Relaxed surfaces of Ti3SiO (Cmcm)

Miller indices refer to the conventional cell with roughly a = 3.2 Å, b = 10.3 Å, c = 8.0 Å. A slab's termination, or an adsorbate's site, needn't be the most stable one. Unless it was free, the lattice is the bulk crystal's, which may come from another functional.

A (132) slab (12 O, 12 Si and 36 Ti atoms), relaxed in r2SCAN+rVV10:
60
Lattice="6.9925 0 0 -2.7701 9.192 0 0 0 26.118" pbc="T T F"
Si 3.13 1.571 7.399
Ti 0.638 1.473 7.581
Ti 3.978 7.817 7.796
O 0.053 3.389 7.954
O 2.045 8.004 8.134
Ti 5.03 3.001 8.176
Ti 2.097 3.825 8.158
Si 4.185 5.36 8.424
Ti 0.033 8.337 8.461
Ti -0.329 5.171 8.886
Ti 5.225 0.397 9.257
Si 0.78 0.189 9.588
Ti 2.113 6.553 9.582
Ti 2.754 1.771 9.996
O 0.004 6.844 10.013
O 4.862 2.259 10.1
Ti -0.019 2.634 10.128
Ti -2.088 7.02 10.368
Si 1.925 4.223 10.604
Ti 4.452 4.168 10.712
Ti 0.389 8.376 11.331
Si 2.926 8.296 11.469
Ti -0.028 5.444 11.708
O 2.781 1.083 12.036
Ti 0.66 0.634 12.073
Ti 4.877 1.542 12.102
O 4.866 5.669 12.072
Ti 2.768 5.929 12.434
Si -0.126 3.052 12.627
Ti 2.397 2.964 12.765
Ti -1.738 7.219 13.353
Si 0.785 7.131 13.491
Ti 4.883 4.254 13.684
Ti 2.769 0.357 14.045
O 2.786 4.514 14.046
Ti 2.774 8.641 14.016
O -2.122 9.1 14.082
Ti 0.687 4.74 14.41
Si 4.725 1.887 14.649
Ti 0.27 1.808 14.787
Ti 3.2 6.015 15.406
Si -1.266 5.96 15.514
Ti 2.747 3.163 15.75
Ti 0.677 7.55 15.99
O 2.79 7.924 16.018
O 0.655 3.339 16.105
Ti -2.095 8.412 16.122
Si 2.649 0.802 16.53
Ti 5.539 3.63 16.536
Ti 5.197 0.594 16.861
Ti 0.988 5.012 17.232
Ti 0.626 1.846 17.657
Si 3.466 4.823 17.694
Ti 2.622 7.182 17.942
O 5.606 2.179 17.984
Ti -1.438 6.358 17.959
O 0.606 6.794 18.164
Ti 3.673 2.366 18.322
Ti 0.021 8.71 18.537
Si -2.471 8.613 18.719

A (023) slab (20 O, 20 Si and 60 Ti atoms), relaxed in r2SCAN+rVV10:
100
Lattice="6.2743 0 0 1.5686 17.4274 0 0 0 26.474" pbc="T T F"
O 1.568 15.786 7.533
Si 3.371 12.586 7.981
Si 6.04 12.587 7.978
Ti 1.561 3.977 8.121
Ti 4.711 4.214 8.271
Ti 3.043 16.694 8.319
Ti 6.367 16.697 8.313
O 3.153 9.224 8.423
O 6.258 9.221 8.42
Ti 4.704 7.791 8.481
Ti 1.57 7.955 8.5
Ti 3.131 1.746 8.74
Ti 1.568 10.792 8.739
Ti 6.283 1.734 8.792
Ti 4.706 10.571 8.836
Ti 1.57 14.211 8.772
Si 3.037 5.91 9.001
Si 6.373 5.914 9.012
Ti 4.706 14.508 9.029
O 1.563 2.776 9.718
O 4.712 2.789 9.676
Si 4.711 17.035 10.262
Si 1.561 17.106 10.359
Ti 3.128 8.83 10.541
Ti 6.283 8.821 10.533
Ti 3.129 3.884 10.641
Ti 3.145 12.39 10.613
Ti 6.266 12.394 10.611
Ti 6.285 3.897 10.674
O 1.57 13.836 10.853
O 4.705 13.839 10.924
Ti 4.702 6.341 10.973
Ti 1.573 6.352 11.06
Ti 1.587 1.405 11.221
Ti 4.689 1.432 11.224
Ti 3.107 15.274 11.226
Ti 6.302 15.27 11.231
Si 1.564 10.586 11.437
Si 4.71 10.566 11.449
O 3.15 7.412 12.022
O 6.262 7.411 12.021
Si 4.69 4.256 12.642
Si 1.585 4.262 12.655
Ti 1.567 13.354 12.888
Ti 4.707 13.403 12.92
Ti 1.568 16.988 12.947
Ti 4.706 16.97 12.944
Ti 4.709 8.481 13.046
Ti 1.565 8.488 13.055
O 1.569 0.993 13.237
O 4.706 0.993 13.237
Ti 3.141 10.925 13.419
Ti 6.27 10.932 13.428
Ti 3.138 2.425 13.527
Ti 6.274 2.443 13.529
Ti 6.273 6.01 13.554
Ti 3.138 6.059 13.586
Si 3.12 15.151 13.819
Si 6.29 15.157 13.832
O 1.556 12 14.452
O 4.718 12.002 14.453
Si 3.141 8.826 15.037
Si 6.27 8.847 15.025
Ti 1.598 4.139 15.248
Ti 4.678 4.143 15.243
Ti 1.55 0.58 15.253
Ti 4.723 0.553 15.25
Ti 3.133 13.061 15.414
Ti 6.278 13.072 15.501
O 3.136 5.576 15.621
O 6.275 5.574 15.55
Ti 1.577 15.529 15.833
Ti 4.695 15.516 15.8
Ti 1.561 7.022 15.861
Ti 4.714 7.018 15.863
Ti 1.577 10.583 15.933
Ti 4.697 10.592 15.941
Si 3.144 2.307 16.115
Si 6.269 2.378 16.212
O 3.143 16.636 16.756
O 6.268 16.623 16.798
Ti 6.274 4.905 17.445
Si 1.668 13.502 17.473
Si 4.607 13.499 17.462
Ti 6.274 8.842 17.638
Ti 6.281 0.239 17.734
Ti 3.128 0.251 17.682
Ti 3.136 5.202 17.702
Ti 3.138 8.621 17.735
Ti 3.135 11.458 17.974
Ti 6.276 11.621 17.993
O 1.552 10.189 18.051
O 4.722 10.191 18.054
Ti 1.662 2.718 18.155
Ti 4.613 2.715 18.161
Ti 6.269 15.198 18.203
Ti 3.145 15.436 18.353
Si 1.334 6.827 18.493
Si 4.94 6.826 18.496
O 3.137 3.627 18.941

A (133) slab (12 O, 12 Si and 36 Ti atoms), relaxed in r2SCAN+rVV10 with the first 25 atoms held:
60
Lattice="6.9925 0 0 -0.6589 10.5554 0 0 0 25.5154" pbc="T T F"
Ti 2.493 8.757 10.839
O 0 5.964 11.013
Si 5.015 8.642 10.969
Si 1.977 3.287 11.057
Ti 4.499 3.172 11.188
Ti 4.88 6.136 11.429
Ti -0.001 10.042 11.769
O 2.111 10.477 11.886
Ti 4.882 0.356 12.002
Ti 0.001 4.262 12.342
Ti 0.382 7.226 12.583
Si 2.904 7.111 12.714
Si 6.858 1.757 12.802
O 4.881 4.434 12.758
Ti 2.388 1.642 12.933
Ti 2.769 4.606 13.173
Ti 4.88 8.512 13.513
O 0 8.946 13.63
Ti 2.112 9.381 13.746
Ti 4.882 2.732 14.086
Ti 5.263 5.696 14.327
Si 4.747 0.226 14.546
O 2.77 2.904 14.502
Si 0.793 5.581 14.458
Ti 0.277 0.111 14.677
Si 3.17 1.193 7.407
Ti 0.66 1.222 7.579
Ti 2.109 9.284 8.147
O 0.073 2.975 8.314
Ti 5.022 2.534 8.447
Ti 2.143 3.328 8.566
Ti 4.107 7.339 8.959
Ti 4.514 10.239 9.014
Si 4.201 4.799 9.182
O 2.089 7.526 9.198
Si 0.081 10.087 9.292
Ti 6.693 4.56 9.538
Ti 0.047 7.595 9.754
Ti 2.752 0.99 10.021
O 4.877 1.413 10.161
Ti -0.009 1.825 10.263
Ti 2.12 5.804 10.459
Ti 0.637 3.064 15.061
Ti 2.772 7.037 15.253
O 4.877 7.456 15.364
Ti -0.005 7.88 15.522
Ti 2.692 1.258 15.728
Ti 3.073 4.302 15.971
Si 2.016 9.32 16.208
O 0.707 1.344 16.305
Si 5.557 4.051 16.361
Ti 5.671 1.476 16.593
Ti 4.55 9.197 16.555
Ti 0.639 5.507 16.944
Ti 4.749 6.334 17.067
O 2.705 5.888 17.194
Ti -0.008 10.11 17.414
O 5.818 0.016 17.837
Ti 2.124 7.643 17.933
Si -0.351 7.58 18.135

A (134) slab (14 O, 14 Si and 42 Ti atoms), relaxed in r2SCAN+rVV10:
70
Lattice="6.9925 0 0 1.4522 12.2109 0 0 0 26.3107" pbc="T T F"
Si 3.169 0.82 7.44
Ti 0.636 0.904 7.595
Ti 4.169 10.455 7.877
O 7.053 2.549 8.542
Ti 5.008 2.111 8.601
O 4.054 8.595 8.624
Ti 2.133 2.868 8.838
Ti 6.549 11.545 8.806
Si 2.135 11.243 9.083
Ti 2.161 8.758 9.269
Si 4.217 4.288 9.594
Ti 4.194 6.894 9.716
Ti 2.695 0.378 9.991
Ti 6.711 3.971 9.968
O 2.131 6.92 10.063
O 4.829 0.79 10.187
Ti 6.943 1.17 10.362
Ti 4.607 9.672 10.383
Si 7.122 9.595 10.467
Ti 7.123 6.995 10.659
Ti 2.176 5.076 11.034
Si 1.92 2.522 11.296
Ti 4.447 2.404 11.395
O 7.028 5.122 11.617
Ti 2.093 10.855 11.563
O 4.199 11.252 11.65
Ti 6.296 11.672 11.837
Ti 2.53 7.956 11.87
Ti 4.94 5.237 11.998
Si 5.069 7.783 11.965
Ti 6.974 3.311 12.764
Si 6.803 0.758 12.87
Ti 2.339 0.623 12.96
Ti 6.986 9.101 13.005
O 4.881 3.392 13.155
O 2.111 9.497 13.155
Ti 4.229 9.893 13.306
Si 2.96 6.025 13.441
Ti 7.424 6.161 13.351
Ti 2.789 3.473 13.546
Ti 4.823 1.547 14.313
Si 6.145 11.212 14.345
Ti 1.693 11.038 14.441
Ti 4.919 7.322 14.474
O 2.735 1.662 14.693
O 7.015 7.743 14.66
Ti 2.13 8.139 14.748
Ti 5.315 4.379 14.916
Si 0.85 4.261 15.015
Ti 0.595 1.708 15.277
Ti 4.092 12 15.651
Si 4.093 9.399 15.844
Ti 2.82 5.613 15.949
Ti 6.608 9.323 15.927
O 4.933 5.994 16.124
O 2.091 12.075 16.248
Ti 3.051 2.813 16.342
Ti 7.067 6.405 16.32
Ti 7.021 12.101 16.595
Si 5.545 2.495 16.717
Ti 2.061 10.237 17.042
Si 2.087 7.751 17.228
Ti 0.637 3.916 17.473
Ti 4.666 7.45 17.505
Ti 4.754 4.672 17.71
O 7.161 10.399 17.687
O 2.709 4.235 17.768
Ti 7.046 8.539 18.433
Ti 2.134 5.88 18.715
Si 6.593 5.964 18.87

A (113) slab (12 O, 12 Si and 36 Ti atoms), relaxed in r2SCAN+rVV10 with the first 22 atoms held:
60
Lattice="5.4048 0 0 -2.6734 12.0029 0 0 0 26.2101" pbc="T T F"
Ti 2.315 10.949 10.922
O 0.91 7.498 11.319
Ti -0.494 4.046 11.716
Ti 0.912 1.452 11.896
O 4.494 0.37 12.311
Si 2.558 3.352 12.328
Ti 1.822 5.794 12.283
Ti -0.912 6.949 12.34
Si -1.647 9.391 12.295
Ti -0.001 11.291 12.727
Ti 1.405 8.696 12.907
O 0 5.245 13.304
Ti 4 1.794 13.701
Ti 2.733 11.202 13.88
Si 1.647 1.099 14.313
Ti 0.912 3.541 14.267
Ti 3.583 4.696 14.325
Si 2.847 7.138 14.279
O 0.91 10.12 14.296
Ti -0.912 9.038 14.711
Ti 0.494 6.444 14.891
O 4.494 2.992 15.288
O 2.656 11.84 7.561
Ti 1.399 8.378 7.93
Si -1.265 7.923 8.034
Ti 2.528 5.821 8.079
Si 2.922 2.086 8.192
Ti -1.835 10.387 8.382
O 0.881 4.847 8.491
Ti 0.985 11.566 8.493
Ti 0.581 1.173 8.855
Ti -0.789 3.849 8.893
O 1.798 9.757 9.351
Ti 0.31 6.426 9.622
Ti 1.827 3.695 9.902
O 0.026 2.604 10.313
Ti 2.72 8.033 10.31
Ti -0.019 9.208 10.312
Si -0.754 11.664 10.316
Si 3.476 5.598 10.358
Ti 3.615 1.526 10.705
Ti 0.41 11.544 15.677
Ti 1.798 8.966 15.871
Ti 0.027 1.296 16.285
Ti 2.68 2.473 16.294
Si 1.931 4.9 16.25
O -0.02 7.886 16.293
Si -1.942 10.835 16.285
Ti 3.56 6.833 16.742
Ti -0.325 4.089 16.973
O 3.596 0.744 17.223
Ti 0.787 6.633 17.729
Ti -0.55 9.325 17.687
O -0.904 5.648 18.13
Ti 1.793 11.054 18.144
Ti 1.836 0.152 18.168
Si 2.408 8.525 18.414
Si 1.187 2.566 18.514
Ti 2.87 4.627 18.525
Ti 4.027 1.989 18.742

A (001) slab (4 O, 4 Si and 12 Ti atoms), relaxed in r2SCAN+rVV10 with the first 7 atoms held:
20
Lattice="3.1371 0 0 1.5686 5.1722 0 0 0 28.9887" pbc="T T F"
O 0 0 11.721
Ti 3.137 3.744 12.124
Ti 3.137 0.516 13.704
Si 1.569 2.499 13.704
Ti 3.137 3.744 15.284
O 0 0 15.688
Ti 1.569 1.428 16.091
Ti 3.137 3.847 7.513
O 3.137 0.042 7.621
Ti 1.569 1.433 8.123
Si 3.137 2.648 9.745
Ti 1.569 4.675 9.709
Ti 1.569 1.417 11.334
Si 3.137 2.671 17.681
Ti 1.569 4.65 17.671
Ti 1.569 1.409 19.247
O 1.569 5.161 19.637
Ti 3.137 3.72 20.088
Ti 3.137 0.554 21.546
Si 1.569 2.545 21.742

A (041) slab (20 O, 20 Si and 60 Ti atoms), relaxed in r2SCAN+rVV10:
100
Lattice="6.2743 0 0 1.5686 16.6905 0 0 0 26.9939" pbc="T T F"
O 1.569 16.596 7.55
Ti 1.567 3.959 7.691
Ti 4.708 3.96 7.691
Si 1.559 6.528 7.818
Si 4.715 6.529 7.817
Ti 4.802 0.75 8.507
Ti 1.472 0.751 8.507
O 1.569 12.972 8.596
O 4.705 12.97 8.612
Ti 1.568 14.96 8.555
Ti 4.706 14.926 8.742
Ti 3.137 8.36 8.752
Ti 6.274 8.367 8.754
Ti 1.569 11.061 8.87
Ti 4.705 11.058 8.876
Si 3.137 2.673 9.203
Si 6.274 2.722 9.254
Ti 3.137 5.308 9.55
Ti 6.274 5.316 9.561
O 1.57 9.242 9.808
O 4.704 9.243 9.809
Ti 3.133 13.024 10.064
Ti 6.278 13.024 10.065
Si 3.09 15.622 10.44
Si 6.321 15.622 10.44
Ti 1.568 7.455 10.929
Ti 4.706 7.458 10.931
Ti 3.137 0.787 11.013
Ti 6.274 0.853 11.039
O 1.57 5.415 11.023
O 4.704 5.416 11.023
Ti 1.574 3.356 11.117
Ti 4.7 3.356 11.118
Ti 3.137 9.972 11.068
Ti 6.275 9.971 11.068
Si 1.569 11.876 11.733
Si 4.706 11.879 11.733
Ti 4.706 14.481 12.038
Ti 1.568 14.448 12.068
O 1.584 1.64 12.236
O 4.69 1.641 12.236
Ti 3.137 5.444 12.494
Ti 6.274 5.444 12.496
Si 3.136 8.033 12.837
Si 6.275 8.033 12.836
Ti 3.133 16.585 13.338
Ti 6.278 16.585 13.338
Ti 3.137 2.424 13.477
Ti 6.275 2.423 13.478
Ti 1.568 9.93 13.516
Ti 4.706 9.929 13.517
O 3.154 14.521 13.497
O 6.257 14.521 13.497
Ti 3.133 12.457 13.656
Ti 6.278 12.457 13.656
Si 1.567 4.319 14.158
Si 4.707 4.319 14.157
Ti 1.568 6.908 14.498
Ti 4.706 6.908 14.5
O 3.152 10.711 14.758
O 6.259 10.712 14.758
Ti 1.569 14.595 14.926
Ti 4.706 14.561 14.956
Si 3.137 0.474 15.261
Si 6.274 0.476 15.261
Ti 1.568 2.381 15.926
Ti 4.706 2.38 15.926
Ti 3.143 8.996 15.876
Ti 6.269 8.996 15.877
O 3.138 6.937 15.971
O 6.273 6.938 15.971
Ti 1.569 11.5 15.955
Ti 4.706 11.565 15.98
Ti 3.137 4.895 16.063
Ti 6.274 4.897 16.065
Si 3.09 13.421 16.554
Si 6.321 13.421 16.554
Ti 3.133 16.019 16.929
Ti 6.278 16.019 16.93
O 3.139 3.11 17.185
O 6.272 3.11 17.186
Ti 1.569 7.036 17.432
Ti 4.705 7.045 17.444
Si 1.569 9.63 17.74
Si 4.706 9.679 17.791
Ti 3.138 1.294 18.118
Ti 6.274 1.291 18.124
Ti 1.568 3.985 18.24
Ti 4.706 3.992 18.242
Ti 4.705 14.116 18.251
Ti 1.569 14.082 18.439
O 1.568 16.07 18.398
O 4.706 16.072 18.382
Ti 3.041 11.602 18.487
Ti 6.371 11.602 18.487
Si 3.128 5.823 19.177
Si 6.284 5.824 19.176
Ti 3.135 8.392 19.303
Ti 6.276 8.393 19.303
O 1.569 12.446 19.444

A (011) slab (8 O, 8 Si and 24 Ti atoms), relaxed in r2SCAN+rVV10 with the first 15 atoms held:
40
Lattice="3.1371 0 0 0 13.0369 0 0 0 27.3616" pbc="T T F"
Ti 1.569 2 11.907
Si 0 0.051 12.403
O 0 3.379 12.456
Si 0 6.707 12.509
O 1.569 9.897 12.456
Ti 1.569 4.758 13.006
Ti 0 10.785 13.646
Ti 1.569 8.28 13.716
Ti 0 2.581 14.344
Ti 1.569 0.076 14.415
Ti 0 6.104 15.055
O 0 0.964 15.604
Si 1.569 4.155 15.551
O 1.569 7.483 15.604
Si 1.569 10.811 15.657
Ti 0 2.846 7.401
Ti 0 7.418 8.131
Ti 1.569 4.919 8.207
Ti 0 11.006 8.991
O 1.569 12.312 9.201
O 0 5.843 9.32
Si 1.569 9.013 9.261
Si 1.569 2.622 9.355
Ti 0 0.644 9.828
Ti 1.569 6.72 10.49
Ti 0 4.216 10.579
Ti 1.569 11.526 11.202
Ti 0 9.025 11.283
Ti 0 8.865 16.127
Ti 1.569 1.838 16.769
Ti 0 12.371 16.851
Ti 1.569 6.666 17.52
Ti 0 4.166 17.571
Ti 1.569 10.238 18.231
O 1.569 5.048 18.668
Si 0 8.26 18.695
Si 0 1.869 18.8
O 0 11.594 18.865
Ti 1.569 12.93 19.032
Ti 1.569 3.54 19.766
